Relaxed structures: Fm-3m NaCl(100) on P4/nmm NdOBr(001)

1 cell of NaCl(100) on 1 of NdOBr(001), with [01-1] along [100]; the film is strained by +3.1% and +3.1% in the plane and −1.1% along its normal. The learned potential PET-MAD placed the film on the substrate, for up to three pairs of terminations. DFT then relaxed up to 6 Å on each side of the interface, with the rest of the substrate held and the rest of the film rigid, and the same atoms of each slab alone.

The interface (6 Br, 7 Cl, 7 Na, 6 Nd and 6 O atoms), relaxed in r2SCAN+rVV10:
32
Lattice="4.0469 0 0 0 4.0469 0 0 0 53.76" pbc="T T F"
Br 2.022 0.003 6.853
Nd 0.001 2.024 8.481
O 0.004 0.002 9.719
O 2.028 2.025 9.717
Nd 2.025 0.002 10.959
Br 0 2.023 12.493
Br 2.023 0 14.605
Nd 0 2.023 16.119
O 0 0 17.299
O 2.023 2.023 17.299
Nd 2.023 0 18.479
Br 0 2.023 19.994
Br 2.023 0 22.105
Nd 0 2.023 23.631
O 2.024 2.023 24.812
O 0 4.046 24.812
Nd 2.023 4.046 25.994
Br 0.001 2.023 27.533
Cl 2.027 4.046 30.296
Na 0.003 2.023 30.441
Na 2.028 0 33.096
Cl 0.005 2.024 33.137
Cl 2.029 0.002 35.879
Na 0.006 2.025 35.879
Na 2.029 0.002 38.626
Cl 0.006 2.025 38.626
Cl 2.029 0.002 41.373
Na 0.006 2.025 41.373
Na 2.041 0.007 44.141
Cl 0.005 2.023 44.11
Na 0.009 2.024 46.819
Cl 2.031 4.045 46.92

The strained slab of Fm-3m NaCl(100) alone (7 Cl and 7 Na atoms), relaxed in r2SCAN+rVV10:
14
Lattice="4.0469 0 0 0 4.0469 0 0 0 30.24" pbc="T T F"
Cl 2.032 4.046 6.83
Na 0.012 2.034 6.93
Cl 0.008 2.028 9.633
Na 2.025 4.045 9.597
Cl 2.032 0.005 12.37
Na 0.008 2.029 12.37
Na 2.032 0.005 15.117
Cl 0.008 2.029 15.117
Cl 2.032 0.005 17.863
Na 0.008 2.029 17.863
Na 2.044 0.011 20.632
Cl 0.008 2.027 20.601
Na 0.012 2.027 23.31
Cl 2.034 0.002 23.41
